Relaxed structures: F-43m ZnTe(110) on Cc Cu2SnS3(010)

3 cells of ZnTe(110) on 2 of Cu2SnS3(010), with [1-1-2] along [101]; the film is strained by +2.8% and +2.4% in the plane and −1.6% along its normal. The learned potential PET-MAD placed the film on the substrate, for up to three pairs of terminations. DFT then relaxed up to 6 Å on each side of the interface, with the rest of the substrate held and the rest of the film rigid, and the same atoms of each slab alone.

The interface (32 Cu, 48 S, 16 Sn, 27 Te and 27 Zn atoms), relaxed in r2SCAN+rVV10:
150
Lattice="-4.3878 6.2501 0 -8.8374 -6.2501 0 0 0 56" pbc="T T F"
S -7.597 -0.4 7.081
S -0.985 -0.4 7.081
Cu -9.453 -0.398 8.067
Cu -2.84 -0.398 8.067
Sn -8.854 -6.187 9.161
Sn -6.629 0.063 9.161
S -8.769 -3.705 9.314
S -6.544 2.545 9.314
S -10.976 -0.795 9.48
S -4.363 -0.795 9.48
Cu -10.746 -2.948 9.969
Cu -8.521 3.302 9.969
Cu -9.883 -0.013 11.334
Cu -3.27 -0.013 11.334
Sn -7.655 -3.153 11.44
S -7.689 -0.648 11.377
S -1.076 -0.648 11.377
S -9.787 2.267 11.421
S -3.174 2.267 11.421
Sn -5.431 3.097 11.44
S -11.055 -0.787 13.122
S -4.442 -0.787 13.122
Cu -10.978 -3.067 13.236
Cu -4.365 -3.067 13.236
Cu -8.784 -6.192 13.266
Cu -6.559 0.058 13.266
S -8.861 -3.912 13.38
S -6.636 2.338 13.38
Sn -9.836 -0.037 15.048
Sn -3.223 -0.037 15.048
S -5.551 -3.786 15.083
S -7.548 -0.773 15.144
S -3.326 2.465 15.083
S -5.324 5.477 15.144
Cu -7.748 -3.054 15.182
Cu -5.523 3.196 15.182
Cu -8.861 -6.179 17.052
S -8.661 -3.898 17.09
Cu -6.636 0.071 17.052
S -6.436 2.352 17.09
Sn -10.948 -3.162 17.187
S -11.052 -0.66 17.152
S -4.439 -0.661 17.152
Sn -8.724 3.088 17.187
S -7.748 -0.787 18.855
S -1.136 -0.787 18.855
Cu -7.671 -3.067 18.969
Cu -9.865 0.058 18.998
Cu -3.253 0.058 18.998
Cu -5.447 3.183 18.969
S -5.554 -3.912 19.113
S -3.33 2.338 19.113
S -8.858 -3.785 20.816
Sn -13.142 -0.037 20.781
Sn -6.53 -0.037 20.781
S -6.633 2.465 20.816
Cu -11.054 -3.054 20.915
Cu -4.442 -3.054 20.915
S -10.855 -0.773 20.877
S -4.242 -0.773 20.877
Cu -9.942 0.071 22.785
Cu -3.33 0.071 22.785
S -9.742 2.352 22.823
S -3.13 2.352 22.823
Sn -7.642 -3.162 22.92
S -7.745 -0.661 22.884
S -1.133 -0.66 22.884
Sn -5.417 3.088 22.92
S -11.055 -0.787 24.587
S -4.442 -0.787 24.587
Cu -8.784 -6.192 24.731
Cu -10.978 -3.067 24.702
Cu -4.365 -3.067 24.702
Cu -6.559 0.058 24.731
S -8.864 -3.907 24.85
S -6.639 2.338 24.864
S -5.516 -3.793 26.537
Sn -3.258 -0.053 26.529
Sn -9.835 -0.032 26.509
S -3.373 2.454 26.493
Cu -7.672 -3.055 26.616
S -7.542 -0.767 26.637
S -5.37 5.395 26.588
Cu -5.585 3.087 26.782
Cu -8.604 -6.056 28.093
Cu -6.349 0.405 28.1
S -8.678 -3.88 28.5
Sn -10.954 -3.15 28.548
S -11.005 -0.665 28.607
S -4.436 -0.653 28.6
Sn -4.467 -3.141 28.741
S -6.475 2.49 28.831
Cu -7.806 -2.797 30.22
Cu -5.034 3.503 30.23
S -3.298 2.072 30.301
S -5.843 -3.745 30.624
Te -4.48 5.56 31.654
Te -8.648 -0.999 31.764
Zn -10.867 0.519 31.776
Te -4.262 -0.915 31.957
Zn -2.28 0.793 32.057
Zn -6.466 0.303 32.376
Zn -4.362 3.994 33.851
Te -6.574 -4.074 33.967
Zn -8.708 -2.451 33.991
Zn -4.427 -2.473 34.025
Te -6.535 2.357 33.956
Te -2.166 2.451 34.05
Te -8.735 -0.811 36.086
Te -4.362 -0.822 36.109
Zn -10.977 0.671 36.126
Zn -6.535 0.736 36.091
Zn -2.182 0.743 36.088
Te -4.378 5.454 36.076
Te -6.577 -3.931 38.208
Zn -8.778 -2.404 38.208
Zn -4.37 -2.405 38.208
Te -6.557 2.319 38.208
Te -2.148 2.319 38.208
Zn -4.349 3.846 38.208
Te -8.771 -0.806 40.325
Te -4.363 -0.806 40.325
Zn -10.972 0.721 40.325
Zn -6.564 0.721 40.325
Zn -2.156 0.721 40.325
Te -4.342 5.444 40.325
Te -6.577 -3.931 42.443
Zn -8.778 -2.404 42.443
Zn -4.37 -2.405 42.443
Te -6.557 2.319 42.443
Te -2.148 2.319 42.443
Zn -4.349 3.846 42.443
Zn -10.971 0.71 44.536
Zn -6.562 0.71 44.536
Zn -2.154 0.71 44.536
Te -8.77 -0.818 44.568
Te -4.362 -0.818 44.568
Te -4.341 5.432 44.568
Te -6.58 -3.925 46.657
Zn -8.78 -2.402 46.727
Zn -4.372 -2.402 46.727
Te -6.559 2.325 46.657
Te -2.151 2.325 46.657
Zn -4.351 3.848 46.727
Zn -10.979 0.253 48.226
Zn -6.571 0.253 48.226
Zn -2.162 0.253 48.226
Te -8.773 -0.949 48.925
Te -4.365 -0.949 48.925
Te -4.344 5.301 48.925

The strained slab of F-43m ZnTe(110) alone (27 Te and 27 Zn atoms), relaxed in r2SCAN+rVV10:
54
Lattice="-4.3878 6.2501 0 -8.8374 -6.2501 0 0 0 30.24" pbc="T T F"
Te -8.778 -0.944 6.52
Te -4.37 -0.943 6.521
Te -4.349 5.307 6.521
Zn -10.983 0.256 7.221
Zn -6.575 0.257 7.22
Zn -2.166 0.256 7.22
Zn -8.784 -2.398 8.718
Zn -4.375 -2.398 8.718
Zn -4.356 3.851 8.719
Te -6.583 -3.921 8.791
Te -6.563 2.328 8.79
Te -2.154 2.329 8.79
Te -8.774 -0.816 10.878
Te -4.365 -0.816 10.878
Zn -10.975 0.712 10.911
Zn -6.566 0.712 10.911
Zn -2.158 0.713 10.91
Te -4.346 5.434 10.878
Te -6.581 -3.926 13.003
Zn -8.782 -2.4 13.003
Zn -4.374 -2.4 13.003
Te -6.56 2.323 13.003
Te -2.152 2.324 13.003
Zn -4.353 3.85 13.003
Te -8.775 -0.801 15.12
Te -4.366 -0.802 15.12
Zn -10.976 0.725 15.12
Zn -6.568 0.725 15.12
Zn -2.159 0.725 15.12
Te -4.346 5.449 15.12
Te -6.581 -3.926 17.238
Zn -8.782 -2.4 17.238
Zn -4.374 -2.4 17.238
Te -6.56 2.323 17.238
Te -2.152 2.324 17.238
Zn -4.353 3.85 17.238
Zn -10.975 0.714 19.33
Zn -6.566 0.714 19.33
Zn -2.158 0.714 19.33
Te -8.774 -0.814 19.363
Te -4.365 -0.814 19.363
Te -4.345 5.436 19.363
Te -6.583 -3.921 21.452
Zn -8.784 -2.398 21.522
Zn -4.375 -2.398 21.522
Te -6.563 2.329 21.452
Te -2.154 2.329 21.452
Zn -4.355 3.852 21.522
Zn -10.983 0.257 23.021
Zn -6.574 0.258 23.021
Zn -2.166 0.257 23.021
Te -8.777 -0.945 23.72
Te -4.369 -0.945 23.72
Te -4.348 5.305 23.72

The interface (32 Cu, 48 S, 16 Sn, 27 Te and 27 Zn atoms), relaxed in r2SCAN+rVV10:
150
Lattice="-4.3878 6.2501 0 -8.8374 -6.2501 0 0 0 53.76" pbc="T T F"
S -10.974 -0.594 6.733
S -4.362 -0.594 6.733
S -8.677 -3.862 6.79
S -6.452 2.388 6.79
Sn -10.728 -2.849 7.41
Sn -4.116 -2.849 7.41
Cu -8.486 -5.966 7.465
Cu -6.261 0.284 7.465
Cu -7.728 -3.109 8.736
S -7.777 -0.799 8.704
S -1.165 -0.799 8.704
Cu -9.973 -0.039 8.729
Cu -3.36 -0.039 8.729
Cu -5.503 3.141 8.736
S -9.98 2.287 8.934
S -3.368 2.287 8.934
Sn -13.149 -0.056 10.614
Sn -6.536 -0.056 10.614
S -8.857 -3.797 10.657
Cu -11.063 -3.06 10.712
Cu -4.45 -3.06 10.712
S -10.859 -0.774 10.721
S -4.247 -0.774 10.721
S -6.633 2.453 10.657
Cu -9.942 0.071 12.618
Cu -3.33 0.071 12.618
S -7.745 -0.661 12.717
S -1.133 -0.66 12.717
S -9.742 2.352 12.656
S -3.13 2.352 12.656
Sn -7.642 -3.162 12.752
Sn -5.417 3.088 12.752
S -11.055 -0.787 14.42
S -4.442 -0.787 14.42
Cu -10.978 -3.067 14.534
Cu -4.365 -3.067 14.534
Cu -8.784 -6.192 14.564
Cu -6.559 0.058 14.564
S -8.861 -3.912 14.678
S -6.636 2.338 14.678
Sn -9.836 -0.037 16.346
Sn -3.223 -0.037 16.346
S -5.551 -3.786 16.381
S -7.548 -0.773 16.442
S -3.326 2.465 16.381
S -5.324 5.477 16.442
Cu -7.748 -3.054 16.48
Cu -5.523 3.196 16.48
Cu -8.861 -6.179 18.351
S -8.661 -3.898 18.389
S -11.052 -0.66 18.45
S -4.439 -0.661 18.45
Cu -6.636 0.071 18.351
S -6.436 2.352 18.389
Sn -10.948 -3.162 18.485
Sn -8.724 3.088 18.485
S -7.748 -0.787 20.153
S -1.136 -0.787 20.153
Cu -7.671 -3.067 20.267
Cu -9.865 0.058 20.297
Cu -3.253 0.058 20.297
Cu -5.447 3.183 20.267
S -5.554 -3.912 20.411
S -3.33 2.338 20.411
S -8.858 -3.785 22.114
Sn -13.142 -0.037 22.079
Sn -6.53 -0.037 22.079
S -6.633 2.465 22.114
Cu -11.054 -3.054 22.213
Cu -4.442 -3.054 22.213
S -10.855 -0.773 22.175
S -4.242 -0.773 22.175
Cu -9.879 0.086 24.072
Cu -3.351 0.055 24.098
S -3.174 2.322 24.069
Sn -7.617 -3.156 24.198
S -7.725 -0.654 24.194
S -1.173 -0.651 24.18
S -9.7 2.353 24.158
Sn -5.447 3.099 24.222
S -11.038 -0.787 25.805
Cu -2.299 3.188 25.95
Cu -8.728 -6.156 25.964
S -8.985 -3.896 26.02
Cu -4.349 -2.969 25.994
S -4.414 -0.683 25.965
S -6.665 2.301 26.148
Cu -6.606 -0.03 26.152
Cu -7.683 -2.498 27.186
Cu -5.194 3.198 27.581
S -5.761 -3.606 27.724
S -3.185 2.269 27.778
S -5.229 5.5 27.89
S -7.995 -0.457 27.999
Sn -3.317 -0.265 28.123
Sn -10.568 0.046 28.094
Zn -8.377 -1.711 29.882
Te -10.878 -3.07 30.033
Te -6.415 2.78 30.033
Zn -4.485 4.586 29.974
Te -6.131 -3.126 30.183
Zn -3.896 -1.672 30.276
Te -8.542 -0.241 32.107
Te -13.034 -0.072 32.07
Zn -10.728 1.23 32.095
Zn -1.972 1.487 32.099
Zn -6.383 1.366 32.179
Te -4.126 -0.054 32.288
Te -6.361 -3.299 34.171
Te -10.802 -3.216 34.247
Zn -4.175 4.562 34.19
Zn -8.572 -1.768 34.252
Zn -4.157 -1.768 34.278
Te -6.351 2.994 34.263
Te -12.986 -0.134 36.345
Te -8.578 -0.134 36.345
Te -4.169 -0.134 36.345
Zn -10.779 1.393 36.345
Zn -6.371 1.393 36.345
Zn -1.962 1.393 36.345
Te -10.792 -3.259 38.463
Te -6.384 -3.259 38.463
Zn -8.585 -1.732 38.463
Zn -4.177 -1.732 38.463
Te -6.363 2.991 38.463
Zn -4.156 4.518 38.463
Te -12.986 -0.134 40.581
Te -8.578 -0.134 40.581
Te -4.169 -0.134 40.581
Zn -10.779 1.393 40.581
Zn -6.371 1.393 40.581
Zn -1.962 1.393 40.581
Te -10.791 -3.271 42.706
Te -6.383 -3.271 42.706
Zn -8.584 -1.743 42.673
Zn -4.175 -1.743 42.673
Te -6.362 2.979 42.706
Zn -4.155 4.507 42.673
Te -12.989 -0.128 44.795
Te -8.58 -0.128 44.795
Te -4.172 -0.128 44.795
Zn -10.781 1.395 44.865
Zn -6.372 1.395 44.865
Zn -1.964 1.395 44.865
Zn -8.592 -2.2 46.364
Zn -4.184 -2.2 46.364
Zn -4.163 4.05 46.364
Te -10.795 -3.402 47.063
Te -6.386 -3.402 47.063
Te -6.366 2.848 47.063
